Relaxed crystal structures

BaIn3Sn2 (C2/m), relaxed in r2SCAN+rVV10:
{"group": "C2/m", "cell": {"a": 17.071, "b": 5.315, "c": 9.427, "beta": 121.41}, "sites": [["Ba", "4i", 0.1531, 0, 0.2197], ["In", "4i", 0.0416, 0, 0.7265], ["In", "4i", 0.2739, 0, 0.9781], ["In", "4i", 0.4139, 0, 0.5034], ["Sn", "4i", 0.1715, 0, 0.6098], ["Sn", "4i", 0.4726, 0, 0.1226]]}

BaIn3Sn2 (P-3m1), relaxed in r2SCAN+rVV10:
{"group": "P-3m1", "cell": {"a": 5.228, "c": 7.45}, "sites": [["Ba", "1a", 0, 0, 0], ["In", "1b", 0, 0, 0.5], ["In", "2d", "1/3", "2/3", 0.3276], ["Sn", "2d", "1/3", "2/3", 0.7305]]}

NaIn2Sn3 (P-3m1), relaxed in r2SCAN+rVV10:
{"group": "P-3m1", "cell": {"a": 5.303, "c": 6.351}, "sites": [["Na", "1a", 0, 0, 0], ["Sn", "1b", 0, 0, 0.5], ["In", "2d", "1/3", "2/3", 0.2506], ["Sn", "2d", "1/3", "2/3", 0.7432]]}

In2GaSn (P4/mmm), relaxed in r2SCAN+rVV10:
{"group": "P4/mmm", "cell": {"a": 4.345, "c": 5.12}, "sites": [["Ga", "1a", 0, 0, 0], ["In", "2e", 0, 0.5, 0.5], ["Sn", "1c", 0.5, 0.5, 0]]}

YIn2Sn (P4/mmm), relaxed in PBEsol:
{"group": "P4/mmm", "cell": {"a": 4.503, "c": 4.778}, "sites": [["Y", "1a", 0, 0, 0], ["In", "2e", 0, 0.5, 0.5], ["Sn", "1c", 0.5, 0.5, 0]]}

BaAuIn2Sn (I4mm), relaxed in r2SCAN+rVV10:
{"group": "I4mm", "cell": {"a": 4.793, "c": 11.996}, "sites": [["Ba", "2a", 0, 0, 0], ["Au", "2a", 0, 0, 0.3758], ["In", "4b", 0, 0.5, 0.2575], ["Sn", "2a", 0, 0, 0.603]]}

KIn2Sn3 (P-3m1), relaxed in r2SCAN+rVV10:
{"group": "P-3m1", "cell": {"a": 5.151, "c": 7.765}, "sites": [["K", "1a", 0, 0, 0], ["Sn", "1b", 0, 0, 0.5], ["In", "2d", "1/3", "2/3", 0.3336], ["Sn", "2d", "1/3", "2/3", 0.7331]]}
